Relaxed structures: P-43m Cu3VSe4(110) on R3m MoS2(0001)

2 cells of Cu3VSe4(110) on 10 of MoS2(0001), with [001] along [10-10]; the film is strained by +1.3% and −0.8% in the plane and −0.2% along its normal. The learned potential PET-MAD placed the film on the substrate, for up to three pairs of terminations. DFT then relaxed up to 6 Å on each side of the interface, with the rest of the substrate held and the rest of the film rigid, and the same atoms of each slab alone.

The interface (36 Cu, 40 Mo, 80 S, 48 Se and 12 V atoms), relaxed in r2SCAN+rVV10:
216
Lattice="0 5.5037 0 -15.8878 0 0 0 0 60.48" pbc="T T F"
S -14.301 0.926 6.524
S -11.123 0.926 6.524
S -7.946 0.926 6.524
S -4.768 0.926 6.524
S -1.591 0.926 6.524
S -12.712 3.678 6.524
S -9.535 3.678 6.524
S -6.357 3.678 6.524
S -3.18 3.678 6.524
S -0.002 3.678 6.524
Mo -12.713 0.008 8.079
Mo -9.535 0.008 8.079
Mo -6.358 0.008 8.079
Mo -3.18 0.008 8.079
Mo -0.003 0.008 8.079
Mo -14.302 2.76 8.079
Mo -11.124 2.76 8.079
Mo -7.946 2.76 8.079
Mo -4.769 2.76 8.079
Mo -1.591 2.76 8.079
S -14.301 0.927 9.632
S -11.123 0.927 9.632
S -7.946 0.927 9.632
S -4.768 0.927 9.632
S -1.591 0.927 9.632
S -12.712 3.679 9.632
S -9.535 3.679 9.632
S -6.357 3.679 9.632
S -3.179 3.679 9.632
S -0.002 3.679 9.632
S -12.71 0 12.667
S -9.533 0 12.667
S -6.355 0 12.667
S -3.178 0 12.667
S 0 0 12.667
S -14.299 2.752 12.667
S -11.121 2.752 12.667
S -7.944 2.752 12.667
S -4.766 2.752 12.667
S -1.589 2.752 12.667
Mo -12.71 1.835 14.222
Mo -9.533 1.835 14.222
Mo -6.355 1.835 14.222
Mo -3.178 1.835 14.222
Mo 0 1.835 14.222
Mo -14.299 4.586 14.222
Mo -11.121 4.586 14.222
Mo -7.944 4.586 14.222
Mo -4.766 4.586 14.222
Mo -1.589 4.586 14.222
S -12.71 0 15.777
S -9.533 0 15.777
S -6.355 0 15.777
S -3.178 0 15.777
S 0 0 15.777
S -14.299 2.752 15.777
S -11.121 2.752 15.777
S -7.944 2.752 15.777
S -4.766 2.752 15.777
S -1.589 2.752 15.777
S -12.71 1.835 18.87
S -9.533 1.835 18.87
S -6.355 1.835 18.87
S -3.178 1.835 18.87
S 0 1.835 18.87
S -14.299 4.586 18.87
S -11.121 4.586 18.87
S -7.944 4.586 18.87
S -4.766 4.586 18.87
S -1.589 4.586 18.87
Mo -14.299 0.917 20.424
Mo -11.121 0.917 20.424
Mo -7.944 0.917 20.424
Mo -4.766 0.917 20.424
Mo -1.589 0.917 20.424
Mo -12.71 3.669 20.424
Mo -9.533 3.669 20.424
Mo -6.355 3.669 20.424
Mo -3.178 3.669 20.424
Mo 0 3.669 20.424
S -12.71 1.835 21.979
S -9.533 1.835 21.979
S -6.355 1.835 21.979
S -3.178 1.835 21.979
S 0 1.835 21.979
S -14.299 4.586 21.979
S -11.121 4.586 21.979
S -7.944 4.586 21.979
S -4.766 4.586 21.979
S -1.589 4.586 21.979
S -11.149 0.913 25.04
S -7.952 0.912 24.994
S -4.773 0.912 24.98
S -1.559 0.909 25.023
S -9.554 3.654 25.038
S -6.363 3.661 24.986
S -3.167 3.656 24.99
S -14.305 0.92 25.086
S -12.739 3.648 25.08
S -15.871 3.655 25.09
Mo -4.775 2.746 26.535
Mo -6.358 5.495 26.541
Mo -3.187 5.502 26.529
Mo -9.524 0.007 26.561
Mo -11.133 2.737 26.613
Mo -7.926 2.737 26.555
Mo -1.61 2.74 26.585
Mo -12.718 5.487 26.617
Mo -0.004 5.493 26.624
Mo -14.307 2.737 26.666
S -11.099 0.885 28.126
S -7.926 0.91 28.116
S -4.775 0.912 28.096
S -1.622 0.896 28.115
S -9.485 3.678 28.128
S -6.344 3.663 28.106
S -3.219 3.69 28.078
S -14.302 0.888 28.201
S -12.7 3.662 28.188
S -0.071 3.655 28.236
Cu -9.466 3.706 30.315
Cu -0.832 3.637 30.379
Se -2.695 2.223 30.717
Se -11.2 2.25 30.869
Se -8.692 4.876 32.224
Se -0.559 4.924 32.351
V -2.547 3.612 32.527
Se -4.417 4.932 32.463
Cu -2.498 0.83 32.611
V -10.685 3.619 32.623
Cu -10.569 0.835 32.654
Se -12.515 4.982 32.671
Cu -4.525 3.636 34.448
Cu -8.502 3.67 34.365
Cu -0.546 3.655 34.411
Se -14.489 2.285 34.48
Se -10.463 2.288 34.547
Se -6.532 2.317 34.464
Se -2.519 2.304 34.484
Cu -12.492 3.559 34.554
Cu -14.501 0.908 36.394
Cu -6.557 0.908 36.394
V -14.497 3.658 36.394
V -6.553 3.658 36.394
Se -12.573 5.003 36.394
Se -8.482 5.008 36.393
Se -4.629 5.003 36.394
Se -0.538 5.008 36.393
Se -14.493 2.312 38.323
Se -6.549 2.312 38.323
Cu -12.508 3.644 38.35
Cu -8.533 3.647 38.349
Cu -4.564 3.644 38.35
Cu -0.59 3.647 38.349
Se -10.519 2.314 38.377
Se -2.575 2.314 38.377
Cu -10.529 0.908 40.306
Cu -2.585 0.908 40.306
V -10.525 3.658 40.307
V -2.581 3.658 40.307
Se -12.454 5.008 40.305
Se -8.601 5.003 40.306
Se -4.51 5.008 40.305
Se -0.657 5.003 40.306
Se -10.521 2.312 42.235
Se -2.577 2.312 42.235
Se -14.491 2.314 42.29
Se -6.547 2.314 42.29
Cu -12.505 3.647 42.261
Cu -8.536 3.644 42.262
Cu -4.562 3.647 42.261
Cu -0.592 3.644 42.262
Cu -14.501 0.908 44.218
Cu -6.557 0.908 44.218
V -14.497 3.658 44.219
V -6.553 3.658 44.219
Se -12.573 5.003 44.219
Se -8.482 5.008 44.217
Se -4.629 5.003 44.219
Se -0.538 5.008 44.217
Se -14.493 2.312 46.147
Se -6.549 2.312 46.147
Se -10.519 2.314 46.202
Se -2.575 2.314 46.202
Cu -12.508 3.644 46.174
Cu -8.533 3.647 46.174
Cu -4.564 3.644 46.174
Cu -0.59 3.647 46.174
Cu -10.529 0.908 48.131
Cu -2.585 0.908 48.131
V -10.525 3.658 48.131
V -2.581 3.658 48.131
Se -12.454 5.008 48.129
Se -8.601 5.003 48.131
Se -4.51 5.008 48.129
Se -0.657 5.003 48.131
Se -14.523 2.316 50.117
Se -10.524 2.311 50.055
Se -6.579 2.316 50.117
Se -2.58 2.311 50.055
Cu -12.518 3.625 50.076
Cu -4.574 3.625 50.076
Cu -8.554 3.678 50.105
Cu -0.61 3.678 50.105
V -14.525 3.674 52.031
V -6.581 3.674 52.031
Se -12.517 5.042 51.998
Se -4.573 5.042 51.998
Cu -14.498 0.914 52.057
Cu -6.555 0.914 52.057
Se -8.454 4.966 52.106
Se -0.51 4.966 52.106
Cu -12.506 3.321 53.515
Cu -4.563 3.321 53.515
Se -14.508 2.331 53.97
Se -6.564 2.331 53.97

The strained slab of P-43m Cu3VSe4(110) alone (36 Cu, 48 Se and 12 V atoms), relaxed in r2SCAN+rVV10:
96
Lattice="0 5.5037 0 -15.8878 0 0 0 0 38.4" pbc="T T F"
Se -10.543 2.323 7.499
Se -2.599 2.324 7.499
Cu -8.619 3.487 7.82
Cu -0.675 3.488 7.819
Cu -10.523 0.91 9.418
Cu -2.579 0.911 9.417
V -10.54 3.66 9.441
V -2.596 3.661 9.441
Se -12.416 4.963 9.352
Se -4.472 4.964 9.352
Se -8.544 5.042 9.488
Se -0.6 5.042 9.488
Se -14.493 2.322 11.413
Se -10.551 2.306 11.364
Se -6.549 2.322 11.413
Se -2.607 2.306 11.363
Cu -8.559 3.623 11.405
Cu -0.615 3.623 11.405
Cu -12.517 3.687 11.355
Cu -4.573 3.687 11.355
Cu -14.499 0.919 13.334
Cu -6.555 0.919 13.334
V -14.495 3.669 13.335
V -6.551 3.669 13.335
Se -12.571 5.015 13.334
Se -8.48 5.02 13.333
Se -4.628 5.015 13.334
Se -0.536 5.02 13.333
Se -14.491 2.324 15.263
Se -10.518 2.326 15.318
Se -6.547 2.324 15.263
Se -2.574 2.326 15.318
Cu -12.506 3.656 15.29
Cu -8.532 3.658 15.289
Cu -4.562 3.656 15.29
Cu -0.588 3.658 15.289
Cu -10.527 0.919 17.247
Cu -2.583 0.919 17.247
V -10.523 3.669 17.247
V -2.579 3.669 17.247
Se -12.452 5.02 17.245
Se -8.6 5.015 17.247
Se -4.508 5.02 17.245
Se -0.656 5.015 17.247
Se -14.489 2.326 19.23
Se -10.519 2.324 19.175
Se -6.545 2.326 19.23
Se -2.575 2.324 19.175
Cu -12.504 3.658 19.201
Cu -8.534 3.656 19.202
Cu -4.56 3.658 19.201
Cu -0.59 3.656 19.202
Cu -14.499 0.919 21.159
Cu -6.555 0.919 21.159
V -14.495 3.669 21.159
V -6.551 3.669 21.159
Se -12.571 5.015 21.159
Se -8.48 5.02 21.158
Se -4.628 5.015 21.159
Se -0.536 5.02 21.158
Se -14.491 2.324 23.087
Se -10.518 2.326 23.142
Se -6.547 2.324 23.087
Se -2.574 2.326 23.142
Cu -12.506 3.656 23.114
Cu -8.532 3.658 23.114
Cu -4.562 3.656 23.114
Cu -0.588 3.658 23.114
Cu -10.527 0.919 25.071
Cu -2.583 0.919 25.071
V -10.523 3.669 25.071
V -2.579 3.669 25.071
Se -12.452 5.02 25.07
Se -8.6 5.015 25.071
Se -4.508 5.02 25.07
Se -0.656 5.015 25.071
Se -10.522 2.323 26.995
Se -2.578 2.323 26.995
Cu -12.517 3.637 27.016
Cu -4.573 3.637 27.016
Cu -8.552 3.689 27.045
Cu -0.609 3.689 27.045
Se -14.521 2.328 27.057
Se -6.577 2.328 27.057
Se -12.515 5.054 28.939
Se -4.571 5.054 28.939
Cu -14.497 0.925 28.997
Cu -6.553 0.925 28.997
V -14.523 3.686 28.972
V -6.58 3.686 28.972
Se -8.453 4.977 29.046
Se -0.509 4.977 29.046
Cu -12.505 3.332 30.455
Cu -4.561 3.332 30.455
Se -14.507 2.343 30.91
Se -6.563 2.343 30.91
